Relaxed structures: Tl3InGa2C3

In Tl3InGa2C3, every Tl atom was replaced by Ag, Au or Hg. Each began in the structure of Tl3InGa2C3, and the atoms and the lattice relaxed within its symmetry.

Tl3InGa2C3 (P-62m), relaxed in PBEsol (Quantum ESPRESSO):
{"group": "P-62m", "cell": {"a": 6.102, "c": 5.211}, "sites": [["C", "3f", 0, 0.6429, 0], ["Ga", "2c", "1/3", "2/3", 0], ["In", "1a", 0, 0, 0], ["Tl", "3g", 0, 0.3507, 0.5]]}

Au3InGa2C3 (P-62m), held on the lattice of Tl3InGa2C3, relaxed in PBEsol (Quantum ESPRESSO):
{"group": "P-62m", "cell": {"a": 6.103, "c": 5.208}, "sites": [["Au", "3g", 0, 0.582, 0.5], ["C", "3f", 0, 0.6432, 0], ["Ga", "2c", "1/3", "2/3", 0], ["In", "1a", 0, 0, 0]]}
